Relaxed point defects in Cu2HgGeS3Se (Pmn21)

Each is one defect in a periodic cell, named by the atoms that it adds and removes. Nearby atoms may have rearranged, and its site needn't be the most stable one. Unless it was free, the lattice is the bulk crystal's, which may come from another functional.

One S vacancy (Cu16Ge8Hg8S23Se8, charge -2), relaxed in r2SCAN:
63
Lattice="7.8074 6.5945 -6.4267 7.8074 -6.5945 -6.4267 -7.8074 6.5945 -6.4267" pbc="T T T"
S 7.806 5.534 -16.71
Cu 5.943 4.414 -16.029
Cu 9.669 4.416 -16.03
Se 7.809 1.566 -13.839
S 2.06 4.429 -13.761
S 5.674 4.351 -13.766
S 9.941 4.352 -13.767
S 2.116 10.933 -13.8
S 3.895 1.068 -13.519
S 11.72 1.068 -13.518
S 3.888 7.668 -13.474
Ge 3.851 5.45 -12.993
Cu 2.08 2.334 -12.903
Hg 7.807 5.536 -12.892
Cu 1.95 8.854 -12.862
Cu 5.735 2.248 -12.807
Cu 9.879 2.252 -12.804
Hg 0.001 4.833 -11.224
Se 3.947 -1.426 -10.635
Se 11.668 -1.425 -10.633
S -1.849 2.098 -10.617
S 1.851 2.097 -10.615
Se 3.904 5.267 -10.599
S -1.738 8.976 -10.598
S 1.74 8.976 -10.596
S 6.027 2.302 -10.537
S 9.589 2.302 -10.535
S 7.806 -0.997 -10.33
S 7.806 5.567 -10.3
Ge 0.002 7.527 -9.861
Ge 0.001 1.122 -9.761
Hg -3.746 7.788 -9.684
Hg 3.747 7.788 -9.682
Cu 6.011 -2.221 -9.585
Cu 9.602 -2.218 -9.586
Hg 4.023 0.983 -9.581
Hg 11.596 0.986 -9.58
Ge 7.808 1.178 -9.642
Cu -2.118 4.069 -9.598
Cu 2.121 4.068 -9.598
Cu 5.954 4.404 -9.632
Cu 9.659 4.407 -9.634
Se 7.808 -5.157 -7.392
Se 0.001 1.443 -7.398
S 5.692 4.339 -7.372
S -2.087 4.354 -7.382
S 2.089 4.353 -7.382
S 5.749 -2.165 -7.333
Se 7.809 1.154 -7.311
S 3.918 1.074 -7.048
Ge 3.958 -1.144 -6.567
Ge -3.898 5.466 -6.572
Ge 3.898 5.466 -6.571
Cu 5.728 -4.261 -6.478
Cu -2.07 2.259 -6.407
Cu 2.07 2.259 -6.403
Cu 5.857 2.257 -6.438
Hg 7.808 5.563 -6.443
Hg 0.001 5.784 -6.447
Se 3.905 -1.329 -4.173
S -1.783 2.278 -4.138
S 1.783 2.278 -4.135
Ge 0 1.164 -3.332

One S vacancy (Cu16Ge8Hg8S23Se8, charge -1, atomic moments summing to 0.8 μB), relaxed in r2SCAN:
63
Lattice="7.8074 6.5945 -6.4267 7.8074 -6.5945 -6.4267 -7.8074 6.5945 -6.4267" pbc="T T T"
S 7.807 5.514 -16.716
Cu 5.93 4.399 -16.044
Cu 9.684 4.401 -16.045
Se 7.808 1.511 -13.878
S 5.679 4.352 -13.777
S 9.938 4.353 -13.778
S 2.114 10.92 -13.807
S 2.02 4.435 -13.717
S 3.897 1.066 -13.513
S 11.719 1.066 -13.511
S 3.898 7.659 -13.481
Ge 3.844 5.439 -13.001
Cu 2.077 2.32 -12.916
Hg 7.808 5.556 -12.886
Cu 1.956 8.837 -12.887
Cu 5.747 2.247 -12.84
Cu 9.868 2.249 -12.839
Hg 0.001 5.026 -11.051
Se 3.942 -1.421 -10.623
Se 11.673 -1.421 -10.622
S -1.815 2.135 -10.628
S 1.815 2.135 -10.628
S 6.037 2.294 -10.565
S 9.578 2.294 -10.565
Se 3.909 5.264 -10.606
S -1.76 8.952 -10.619
S 1.761 8.952 -10.618
S 7.806 -1.002 -10.32
S 7.807 5.561 -10.303
Ge 0.001 7.641 -9.872
Ge 0 1.108 -9.754
Hg -3.8 7.765 -9.672
Hg 3.801 7.767 -9.67
Cu 6.007 -2.211 -9.557
Cu 9.605 -2.205 -9.555
Hg 4.015 1.012 -9.594
Hg 11.599 1.012 -9.594
Ge 7.808 1.174 -9.647
Cu -2.141 4.067 -9.582
Cu 2.142 4.067 -9.582
Cu 5.955 4.391 -9.642
Cu 9.658 4.393 -9.644
Se 7.808 -5.17 -7.403
Se 0 1.446 -7.398
S -2.095 4.349 -7.368
S 2.098 4.347 -7.368
S 5.695 4.326 -7.377
S 5.79 -2.158 -7.291
Se 7.808 1.146 -7.323
S 3.909 1.065 -7.055
Ge 3.965 -1.155 -6.575
Ge -3.909 5.459 -6.569
Ge 3.91 5.459 -6.568
Cu 5.733 -4.273 -6.49
Cu 5.851 2.24 -6.462
Hg 7.809 5.555 -6.454
Cu -2.07 2.253 -6.399
Cu 2.069 2.252 -6.395
Hg 0.001 5.726 -6.42
Se 3.9 -1.332 -4.18
S -1.78 2.295 -4.131
S 1.78 2.297 -4.127
Ge 0.001 1.16 -3.339

One Se vacancy (Cu16Ge8Hg8S24Se7, charge -2), loosely relaxed in r2SCAN:
63
Lattice="7.8074 6.5945 -6.4267 7.8074 -6.5945 -6.4267 -7.8074 6.5945 -6.4267" pbc="T T T"
S 7.807 5.444 -16.765
Cu 5.973 4.338 -15.975
Cu 9.642 4.34 -15.976
Se 7.807 1.393 -13.802
S 2.149 10.902 -13.79
S 2.114 4.299 -13.742
S 5.786 4.414 -13.719
S 9.826 4.413 -13.72
S 3.976 0.998 -13.467
S 11.634 0.997 -13.471
S 3.89 7.594 -13.511
Ge 3.954 5.381 -12.975
Cu 2.115 2.169 -12.85
Cu 5.773 2.324 -12.834
Cu 9.84 2.326 -12.831
Hg -0.001 5.496 -12.821
Cu 2.079 8.82 -12.829
Hg -0.001 12.13 -12.806
Se 3.906 -1.451 -10.579
Se 11.71 -1.452 -10.578
S -1.775 2.213 -10.612
S 1.77 2.21 -10.61
Se 3.897 5.13 -10.592
S -1.786 8.832 -10.552
S 1.786 8.832 -10.55
S 6.027 2.26 -10.541
S 9.587 2.262 -10.539
S 7.807 5.527 -10.396
S 7.807 -1.056 -10.275
S -0.001 5.498 -10.236
Hg 3.832 1.08 -9.698
Ge 7.807 1.141 -9.74
Hg 11.781 1.079 -9.699
Ge 0 7.707 -9.747
Cu 5.975 -2.226 -9.569
Cu 9.64 -2.224 -9.568
Cu -1.837 4.257 -9.605
Cu 1.835 4.256 -9.606
Cu 6.014 4.388 -9.623
Cu 9.602 4.391 -9.624
Hg -3.87 7.568 -9.616
Hg 3.872 7.568 -9.619
Ge -0.004 1.055 -9.494
Se 7.805 -5.213 -7.366
Se 7.807 1.392 -7.358
S 5.656 4.308 -7.363
S 5.694 -2.295 -7.317
S -2.073 4.192 -7.319
S 2.07 4.192 -7.318
S 3.915 0.998 -7.082
Hg 0.003 0.789 -6.639
Ge 3.851 -1.215 -6.549
Ge -3.863 5.38 -6.525
Ge 3.861 5.38 -6.524
Cu 5.685 -4.426 -6.424
Cu 5.726 2.225 -6.404
Hg -0.002 5.524 -6.437
Cu -2.244 2.203 -6.2
Cu 2.243 2.205 -6.198
Se 3.911 -1.462 -4.167
S -1.802 2.25 -3.993
S 1.805 2.251 -3.99
Ge 0.002 1.022 -3.289

One Se vacancy (Cu16Ge8Hg8S24Se7, charge -1, atomic moments summing to 0.8 μB), relaxed in r2SCAN:
63
Lattice="7.8074 6.5945 -6.4267 7.8074 -6.5945 -6.4267 -7.8074 6.5945 -6.4267" pbc="T T T"
S 7.809 5.462 -16.717
Cu 5.968 4.334 -15.964
Cu 9.65 4.332 -15.965
Se 7.806 1.396 -13.801
S 2.135 10.904 -13.794
S 2.11 4.291 -13.726
S 5.792 4.418 -13.705
S 9.821 4.416 -13.706
S 3.974 1.004 -13.456
S 11.637 1.003 -13.459
S 3.888 7.586 -13.513
Ge 3.954 5.375 -12.967
Cu 2.098 2.164 -12.837
Cu 5.774 2.325 -12.829
Cu 9.838 2.324 -12.826
Hg -0.002 5.509 -12.811
Cu 2.08 8.818 -12.829
Hg -0.001 12.111 -12.802
Se 3.904 -1.455 -10.572
Se 11.712 -1.456 -10.572
S -1.77 2.209 -10.569
S 1.769 2.209 -10.566
Se 3.903 5.14 -10.585
S 6.032 2.269 -10.538
S 9.582 2.268 -10.537
S 7.806 5.547 -10.484
S -1.785 8.841 -10.546
S 1.784 8.84 -10.547
S 7.808 -1.064 -10.263
S -0.001 5.503 -10.231
Hg 3.885 1.056 -9.69
Ge 7.807 1.134 -9.737
Hg 11.729 1.056 -9.692
Ge 0 7.71 -9.742
Cu 5.974 -2.24 -9.557
Cu 9.642 -2.24 -9.556
Ge -0.001 1.061 -9.583
Cu -1.849 4.276 -9.6
Cu 1.849 4.279 -9.603
Cu 6.036 4.402 -9.631
Cu 9.578 4.404 -9.636
Hg -3.869 7.58 -9.606
Hg 3.867 7.579 -9.609
Se 7.805 -5.232 -7.374
Se 7.807 1.392 -7.358
S 5.67 4.308 -7.365
S 5.695 -2.302 -7.301
S -2.083 4.207 -7.315
S 2.08 4.208 -7.316
S 3.916 0.992 -7.085
Hg -0.001 0.713 -6.798
Ge 3.851 -1.219 -6.54
Ge -3.876 5.386 -6.517
Ge 3.873 5.386 -6.518
Cu 5.702 -4.428 -6.413
Cu 5.727 2.22 -6.401
Hg -0.002 5.54 -6.422
Cu -2.252 2.205 -6.215
Cu 2.25 2.206 -6.214
Se 3.906 -1.455 -4.158
S -1.79 2.247 -4.023
S 1.788 2.247 -4.022
Ge -0.001 1.021 -3.302

One Hg vacancy (Cu16Ge8Hg7S24Se8, charge -2), relaxed in r2SCAN:
63
Lattice="7.8074 6.5945 -6.4267 7.8074 -6.5945 -6.4267 -7.8074 6.5945 -6.4267" pbc="T T T"
S 7.807 5.568 -16.687
Cu 5.969 4.353 -16.028
Cu 9.643 4.352 -16.03
S 2.116 4.341 -13.785
S 5.703 4.273 -13.756
S 9.909 4.274 -13.757
Se 7.806 1.073 -13.721
S 2.1 10.923 -13.749
S 3.895 1.039 -13.46
S 11.716 1.041 -13.459
S 3.935 7.64 -13.479
Ge 3.918 5.433 -12.958
Cu 5.853 2.16 -12.851
Hg 7.806 5.547 -12.873
Cu 9.752 2.164 -12.847
Cu 2.066 2.252 -12.808
Hg -0.002 5.59 -12.79
Cu 2.074 8.814 -12.814
Hg -0.002 12.129 -12.847
Se 3.891 -1.421 -10.592
Se 11.72 -1.421 -10.59
S 6.04 2.272 -10.554
S 9.572 2.272 -10.553
Se 3.901 5.182 -10.583
S 7.805 -1.024 -10.454
S -1.788 2.281 -10.539
S 1.784 2.283 -10.536
S -1.773 8.848 -10.538
S 1.769 8.845 -10.537
S -0.003 5.546 -10.263
S 7.807 5.562 -10.28
Ge 7.806 1.057 -9.771
Ge -0.002 1.167 -9.722
Cu 6.032 -2.177 -9.635
Cu 9.578 -2.176 -9.635
Hg 3.938 1.045 -9.644
Hg 11.671 1.045 -9.642
Cu 5.974 4.355 -9.592
Cu 9.641 4.356 -9.596
Hg -3.898 7.655 -9.594
Ge -0.002 7.736 -9.616
Hg 3.896 7.654 -9.593
Cu -1.849 4.365 -9.535
Cu 1.842 4.372 -9.535
Se 7.808 -5.17 -7.366
S 5.687 -2.252 -7.358
Se -0.002 1.434 -7.352
Se 7.806 1.423 -7.392
S 5.704 4.326 -7.32
S -2.056 4.413 -7.288
S 2.055 4.411 -7.287
S 3.866 1.045 -7.053
Ge -3.86 5.414 -6.551
Ge 3.858 5.415 -6.551
Ge 3.886 -1.161 -6.531
Cu 5.739 -4.344 -6.387
Cu 5.727 2.216 -6.389
Cu -2.069 2.339 -6.394
Cu 2.063 2.339 -6.391
Se 3.906 -1.41 -4.158
S -1.792 2.283 -4.112
S 1.788 2.283 -4.111
Ge -0.002 1.163 -3.315

One Ge vacancy (Cu16Ge7Hg8S24Se8, charge -4), loosely relaxed in r2SCAN:
63
Lattice="7.8074 6.5945 -6.4267 7.8074 -6.5945 -6.4267 -7.8074 6.5945 -6.4267" pbc="T T T"
S 7.808 5.54 -16.501
Hg 4.345 7.695 -16.064
Cu 6.036 4.293 -16.011
Cu 9.581 4.292 -16.018
Se 7.811 1.412 -13.798
S 2.114 4.365 -13.798
S 2.116 10.964 -13.761
S 5.692 4.321 -13.74
S 9.929 4.322 -13.744
S 3.922 1.049 -13.494
S 11.694 1.048 -13.495
S 3.928 7.636 -13.47
Ge 3.922 5.445 -12.963
Cu 2.145 2.302 -12.789
Cu 5.751 2.253 -12.768
Cu 9.868 2.255 -12.766
Hg 0.004 5.528 -12.803
Hg 7.808 5.912 -12.8
Cu 2.082 8.856 -12.849
Hg 0.005 12.222 -12.454
Se 3.897 -1.421 -10.572
Se 11.724 -1.422 -10.571
S -1.661 2.307 -10.626
S 1.666 2.305 -10.624
Se 3.918 5.181 -10.592
S -1.804 8.812 -10.569
S 1.808 8.812 -10.569
S 5.983 2.212 -10.505
S 9.637 2.21 -10.504
S 7.807 -1.029 -10.297
S 7.809 5.53 -10.252
S 0.003 5.528 -10.236
Ge 7.81 1.173 -9.761
Ge 0.002 7.73 -9.753
Cu 5.964 -2.213 -9.63
Cu 9.652 -2.205 -9.634
Hg 3.466 1.102 -9.637
Cu -1.836 4.285 -9.619
Cu 1.842 4.285 -9.621
Cu 5.968 4.321 -9.594
Cu 9.651 4.321 -9.597
Hg 3.934 7.613 -9.624
Se 0.004 1.45 -7.629
S 5.699 -2.23 -7.368
Se 7.81 1.412 -7.376
Se 7.811 -5.188 -7.342
S -2.123 4.294 -7.339
S 2.129 4.293 -7.34
S 5.698 4.37 -7.331
S 3.883 1.042 -7.045
Ge 3.89 -1.148 -6.535
Ge -3.894 5.44 -6.51
Ge 3.9 5.439 -6.509
Hg 0.004 5.497 -6.474
Cu 5.664 -4.296 -6.364
Cu -1.893 2.171 -6.4
Cu 1.897 2.175 -6.397
Cu 5.728 2.261 -6.423
Se 3.897 -1.413 -4.164
S -1.77 2.266 -4.115
S 1.773 2.269 -4.113
Ge 0.002 1.132 -3.25
Hg 3.873 1.02 -3.198

One Ge vacancy (Cu16Ge7Hg8S24Se8, charge -3, atomic moments summing to 0.8 μB), loosely relaxed in r2SCAN:
63
Lattice="7.8074 6.5945 -6.4267 7.8074 -6.5945 -6.4267 -7.8074 6.5945 -6.4267" pbc="T T T"
S 7.809 5.495 -16.504
Hg 4.306 7.726 -16.058
Cu 5.984 4.32 -16.03
Cu 9.635 4.325 -16.032
Se 7.811 1.42 -13.794
S 2.116 4.352 -13.791
S 5.691 4.327 -13.735
S 9.93 4.327 -13.737
S 2.099 10.962 -13.748
S 3.927 1.04 -13.495
S 11.691 1.04 -13.494
S 3.921 7.64 -13.467
Ge 3.915 5.448 -12.96
Cu 2.142 2.289 -12.783
Cu 5.748 2.251 -12.769
Cu 9.871 2.253 -12.767
Hg 0.002 5.529 -12.819
Hg 7.81 5.905 -12.77
Cu 2.077 8.855 -12.846
Hg 0.003 12.26 -12.483
Se 3.928 -1.397 -10.571
Se 11.693 -1.398 -10.57
S -1.666 2.293 -10.622
S 1.669 2.291 -10.621
Se 3.912 5.184 -10.585
S -1.79 8.836 -10.567
S 1.794 8.839 -10.565
S 5.986 2.215 -10.504
S 9.635 2.213 -10.503
S 7.808 -1.037 -10.291
S 0.003 5.521 -10.244
S 7.81 5.522 -10.241
Ge 7.81 1.168 -9.76
Ge 0.003 7.726 -9.742
Cu 5.975 -2.235 -9.624
Cu 9.642 -2.228 -9.627
Hg 3.507 1.133 -9.632
Cu -1.842 4.281 -9.63
Cu 1.846 4.28 -9.632
Cu 5.963 4.32 -9.593
Cu 9.656 4.32 -9.595
Hg 3.939 7.623 -9.626
Se 0.003 1.417 -7.642
S 5.696 -2.243 -7.362
Se 7.809 1.408 -7.378
Se 7.811 -5.175 -7.341
S -2.118 4.291 -7.341
S 2.123 4.291 -7.342
S 5.715 4.369 -7.32
S 3.889 1.046 -7.041
Ge 3.898 -1.146 -6.534
Ge -3.897 5.43 -6.516
Ge 3.903 5.43 -6.516
Hg 0.003 5.51 -6.46
Cu 5.669 -4.309 -6.359
Cu -1.888 2.162 -6.421
Cu 1.891 2.165 -6.418
Cu 5.732 2.259 -6.421
Se 3.901 -1.41 -4.159
S -1.765 2.256 -4.125
S 1.769 2.258 -4.123
Ge 0.002 1.125 -3.252
Hg 3.869 1.03 -3.2

One interstitial S atom (Cu16Ge8Hg8S25Se8, charge -2), loosely relaxed in r2SCAN:
65
Lattice="7.8074 6.5945 -6.4267 7.8074 -6.5945 -6.4267 -7.8074 6.5945 -6.4267" pbc="T T T"
Hg 4.11 7.713 -16.075
Cu 5.803 4.268 -15.97
Cu 9.739 4.335 -15.979
S 7.732 5.331 -15.661
S 2.137 10.898 -13.885
Se 7.855 1.483 -13.792
S 1.999 4.201 -13.675
S 5.467 4.23 -13.673
S 10.095 4.262 -13.694
S 3.936 1.043 -13.485
S 11.788 1.072 -13.471
S 3.811 7.572 -13.525
Hg 7.756 5.722 -13.06
Ge 3.764 5.386 -12.915
Cu 5.767 2.176 -12.761
Cu 9.944 2.208 -12.76
Hg 0.009 5.55 -12.815
Cu 2.054 8.882 -12.84
Cu 2.063 2.066 -12.554
S 1.123 0.116 -11.67
Se 3.957 -1.413 -10.576
Se 11.687 -1.376 -10.56
S -1.617 2.214 -10.615
S 1.769 8.896 -10.579
S 6.077 2.263 -10.525
S 9.654 2.257 -10.517
Se 3.945 5.314 -10.543
S 7.816 5.583 -10.515
S -1.847 8.827 -10.543
S 7.863 -1.023 -10.261
S 1.961 2.567 -10.281
S 0.011 5.6 -10.237
Ge 0.208 1.007 -9.789
Ge 7.864 1.157 -9.716
Cu 6.042 4.393 -9.69
Cu 9.625 4.414 -9.712
Ge -0.017 7.793 -9.734
Cu 6.013 -2.199 -9.626
Hg 3.899 1.063 -9.637
Cu -1.773 4.281 -9.618
Hg 3.927 7.787 -9.622
Cu 9.647 -2.274 -9.525
Cu 1.9 4.642 -9.466
Se 7.808 -5.229 -7.674
S 5.792 -2.281 -7.356
Se 7.805 1.425 -7.351
Se -0.002 1.714 -7.419
S 5.549 4.232 -7.426
S -2.16 4.357 -7.358
S 2.067 4.433 -7.239
S 3.908 0.991 -7.05
Ge -3.984 5.436 -6.552
Cu 5.91 -4.401 -6.454
Ge 4.005 -1.202 -6.507
Cu -2.175 2.206 -6.52
Ge 3.864 5.493 -6.499
Cu 5.727 2.165 -6.373
Cu 2.097 2.261 -6.443
Hg -0.148 5.602 -6.406
Hg 7.361 5.284 -6.258
S -1.854 2.371 -4.294
S 1.787 2.315 -4.21
Se 3.987 -1.443 -4.142
Ge -0.083 1.206 -3.512
Hg 3.755 1.009 -3.181

One interstitial S atom (Cu16Ge8Hg8S25Se8, charge -1, atomic moments summing to 0.8 μB), loosely relaxed in r2SCAN:
65
Lattice="7.8074 6.5945 -6.4267 7.8074 -6.5945 -6.4267 -7.8074 6.5945 -6.4267" pbc="T T T"
Hg 4.05 7.702 -16.057
Cu 9.716 4.379 -16.03
Cu 5.77 4.247 -15.943
S 7.691 5.343 -15.778
S 2.165 10.876 -13.873
Se 7.834 1.473 -13.795
S 2.046 4.216 -13.687
S 5.547 4.24 -13.651
S 10.04 4.305 -13.71
S 3.916 1.031 -13.482
S 11.722 1.072 -13.478
S 3.85 7.576 -13.504
Hg 7.789 5.722 -13.044
Ge 3.818 5.393 -12.906
Cu 5.747 2.161 -12.76
Cu 9.899 2.248 -12.768
Hg 0.012 5.536 -12.811
Cu 2.072 8.861 -12.835
Cu 1.883 2.003 -12.659
S 1.169 0.045 -11.671
Se 3.989 -1.423 -10.568
Se 11.682 -1.376 -10.559
S -1.652 2.215 -10.587
S -1.816 8.837 -10.568
S 1.789 8.903 -10.574
S 6.075 2.263 -10.521
S 9.647 2.258 -10.52
Se 3.95 5.297 -10.535
S 7.848 5.581 -10.434
S 7.863 -1.031 -10.257
S 1.905 2.557 -10.349
S 0.007 5.603 -10.238
Ge 0.165 1.014 -9.805
Hg 3.884 1.071 -9.66
Ge 7.86 1.15 -9.717
Cu 6.047 4.393 -9.685
Cu 9.662 4.395 -9.691
Ge 0.002 7.795 -9.736
Cu 6.031 -2.222 -9.606
Cu -1.775 4.293 -9.6
Hg -3.939 7.592 -9.606
Hg 3.932 7.774 -9.634
Cu 9.647 -2.27 -9.529
Cu 1.895 4.609 -9.488
Se 7.709 -5.07 -7.617
Se 7.822 1.407 -7.352
Se 0.014 1.664 -7.411
S 5.551 4.24 -7.427
S 5.751 -2.261 -7.339
S -2.129 4.343 -7.34
S 2.077 4.41 -7.258
S 3.9 1.021 -7.069
Ge 3.972 -1.162 -6.51
Cu -2.138 2.208 -6.474
Ge -3.954 5.417 -6.544
Ge 3.854 5.494 -6.492
Cu 5.751 -4.357 -6.389
Cu 5.74 2.158 -6.398
Cu 2.09 2.263 -6.42
Hg 7.377 5.37 -6.416
Hg -0.111 5.602 -6.4
Se 3.989 -1.442 -4.151
S -1.783 2.33 -4.241
S 1.846 2.296 -4.174
Ge 0.006 1.19 -3.468

One interstitial Se atom (Cu16Ge8Hg8S24Se9, charge -2), loosely relaxed in r2SCAN:
65
Lattice="7.8074 6.5945 -6.4267 7.8074 -6.5945 -6.4267 -7.8074 6.5945 -6.4267" pbc="T T T"
S 7.963 5.271 -16.594
Cu 6.039 4.177 -16.022
Hg 3.965 7.493 -15.975
Cu 9.831 4.195 -15.931
Ge 6.778 7.09 -15.704
Se 7.839 1.452 -13.778
S 5.722 4.323 -13.754
S 2.156 4.382 -13.774
S 10 4.303 -13.695
S 2.123 10.949 -13.738
S 3.964 1.033 -13.465
S 11.676 0.987 -13.547
S 3.928 7.665 -13.382
Cu 2.176 2.301 -12.864
Ge 3.95 5.467 -12.922
Cu 5.776 2.247 -12.771
Hg 7.855 5.576 -12.769
Cu 2.072 8.868 -12.804
Cu 9.922 2.216 -12.747
Hg 0.049 5.541 -12.745
Hg 0.051 12.27 -12.625
Se -0.378 2.248 -10.775
Se 11.775 -1.552 -10.62
Se 3.966 -1.471 -10.588
S 2.096 2.384 -10.612
Se 3.991 5.232 -10.567
S -1.737 8.743 -10.597
S 6.016 2.272 -10.512
S 9.603 2.269 -10.503
S 1.838 8.766 -10.544
S 7.858 -0.972 -10.294
S 0.002 5.505 -10.191
S 7.816 5.554 -10.219
Ge 7.811 1.209 -9.734
Ge 0.042 7.699 -9.706
Hg 4.037 7.681 -9.676
Cu 6.053 -2.16 -9.634
Cu 9.673 -2.107 -9.581
Hg 3.839 1.003 -9.643
Cu 6.002 4.348 -9.559
Cu 1.965 4.394 -9.597
Cu 9.654 4.353 -9.572
Cu -2.05 4.617 -9.576
Hg -3.981 7.952 -9.554
Se 7.793 -5.147 -7.353
S 5.724 -2.117 -7.39
Se 7.857 1.401 -7.359
S 2.136 4.322 -7.351
Se 0.145 1.374 -7.309
S -2.082 4.308 -7.346
S 5.764 4.349 -7.308
S 3.957 1.087 -7.084
Cu 5.551 -4.205 -6.567
Ge 3.923 -1.07 -6.487
Ge -3.87 5.424 -6.522
Ge 3.937 5.409 -6.541
Cu -1.927 2.186 -6.411
Cu 5.807 2.248 -6.436
Cu 2.181 2.277 -6.352
Hg 0.02 5.555 -6.443
S 5.082 -3.809 -4.372
Se 3.725 -1.05 -4.122
S -1.72 2.329 -4.114
S 1.728 2.399 -4.13
Ge 0.032 1.158 -3.28

One interstitial Se atom (Cu16Ge8Hg8S24Se9, charge -1, atomic moments summing to 0.8 μB), loosely relaxed in r2SCAN:
65
Lattice="7.8074 6.5945 -6.4267 7.8074 -6.5945 -6.4267 -7.8074 6.5945 -6.4267" pbc="T T T"
S 7.987 5.4 -16.614
Cu 6.095 4.272 -16.011
Hg 3.795 7.46 -15.954
Cu 9.833 4.279 -15.916
Ge 6.706 7.108 -15.664
Se 7.851 1.454 -13.771
S 2.168 4.388 -13.777
S 5.74 4.341 -13.745
S 10.022 4.297 -13.678
S 2.134 10.955 -13.744
S 4.001 1.047 -13.455
S 11.703 0.976 -13.548
S 3.918 7.672 -13.39
Ge 3.959 5.473 -12.923
Cu 9.937 2.196 -12.758
Cu 2.232 2.322 -12.832
Cu 5.809 2.273 -12.754
Hg 0.062 5.567 -12.784
Cu 2.072 8.877 -12.803
Hg 7.887 5.569 -12.749
Hg 0.01 12.208 -12.663
Se -0.494 2.421 -10.689
Se 11.78 -1.558 -10.619
Se 3.99 -1.424 -10.591
S 1.955 2.422 -10.611
Se 4.004 5.239 -10.57
S -1.748 8.823 -10.578
S 5.949 2.257 -10.49
S 9.535 2.292 -10.519
S 1.828 8.855 -10.539
S 7.857 -0.98 -10.311
S 7.839 5.542 -10.203
S 0.031 5.598 -10.212
Ge 7.761 1.2 -9.738
Cu -1.916 4.335 -9.674
Hg 3.973 7.688 -9.684
Ge 0.034 7.781 -9.706
Cu 6.059 -2.173 -9.628
Cu 9.67 -2.118 -9.587
Hg 3.707 1.028 -9.612
Cu 6.006 4.344 -9.568
Cu 9.709 4.382 -9.581
Cu 1.943 4.455 -9.6
Hg -3.949 7.894 -9.556
Se 7.896 -5.178 -7.384
S 5.762 -2.179 -7.378
Se 7.85 1.417 -7.367
S -2.084 4.279 -7.357
Se 0.144 1.365 -7.297
S 2.139 4.308 -7.348
S 5.752 4.331 -7.315
S 3.967 1.048 -7.055
Cu 5.741 -4.37 -6.56
Ge 3.97 -1.116 -6.478
Ge -3.863 5.433 -6.531
Ge 3.933 5.396 -6.538
Hg 0.002 5.554 -6.467
Cu -1.932 2.175 -6.397
Cu 5.802 2.234 -6.411
Cu 2.193 2.263 -6.335
S 4.888 -3.905 -4.511
Se 3.857 -1.116 -4.087
S -1.74 2.313 -4.104
S 1.749 2.368 -4.107
Ge 0.021 1.148 -3.308

One interstitial Cu atom (Cu17Ge8Hg8S24Se8, charge +1), loosely relaxed in r2SCAN:
65
Lattice="7.8074 6.5945 -6.4267 7.8074 -6.5945 -6.4267 -7.8074 6.5945 -6.4267" pbc="T T T"
S 7.808 5.528 -16.71
Hg 3.896 7.599 -16.055
Cu 5.984 4.328 -16.038
Cu 9.633 4.343 -16.037
Se 7.815 1.377 -13.804
S 2.221 4.338 -13.775
S 5.781 4.299 -13.773
S 9.835 4.298 -13.77
S 2.141 10.925 -13.753
S 3.902 1.049 -13.465
S 11.713 1.028 -13.466
S 3.968 7.629 -13.489
Ge 4.022 5.438 -12.973
Hg 0.008 12.14 -12.852
Cu 5.755 2.216 -12.828
Cu 9.863 2.21 -12.827
Cu 2.052 2.271 -12.76
Hg 7.792 5.584 -12.788
Cu 2.198 8.846 -12.767
Cu 1.244 4.71 -11.854
Se 11.712 -1.455 -10.561
Se 3.89 -1.441 -10.587
S 6.034 2.278 -10.567
S 9.623 2.267 -10.567
Se 3.934 5.158 -10.587
S -1.775 2.227 -10.531
S 1.817 2.217 -10.5
S -1.755 8.822 -10.539
S 1.829 8.834 -10.533
S 7.782 -1.041 -10.238
S -0.03 5.486 -10.234
S 7.804 5.543 -10.236
Ge 7.828 1.171 -9.779
Ge 0.005 1.109 -9.714
Ge 0.045 7.715 -9.741
Cu 5.95 -2.259 -9.609
Cu 9.603 -2.229 -9.621
Hg 3.99 0.99 -9.622
Cu -1.889 4.286 -9.581
Cu 9.645 4.348 -9.586
Hg -3.892 7.624 -9.6
Hg 3.955 7.615 -9.6
Cu 1.91 4.309 -9.5
Cu 5.979 4.336 -9.55
S 5.524 -2.376 -7.362
Se 0.034 1.424 -7.356
Se 7.916 1.616 -7.417
Se 7.824 -5.169 -7.348
S -2.112 4.314 -7.321
S 2.122 4.31 -7.27
S 5.682 4.294 -7.297
S 3.906 1.008 -7.055
Hg 7.135 -0.664 -6.672
Ge 3.773 -1.185 -6.512
Ge 3.915 5.438 -6.494
Ge -3.889 5.454 -6.519
Cu -2.025 2.223 -6.372
Cu 2.097 2.204 -6.354
Cu 5.758 2.161 -6.365
Hg -0.012 5.531 -6.397
Cu 5.76 -4.423 -6.35
Se 3.888 -1.427 -4.149
S -1.764 2.25 -4.113
S 1.803 2.258 -4.097
Ge 0.02 1.139 -3.285
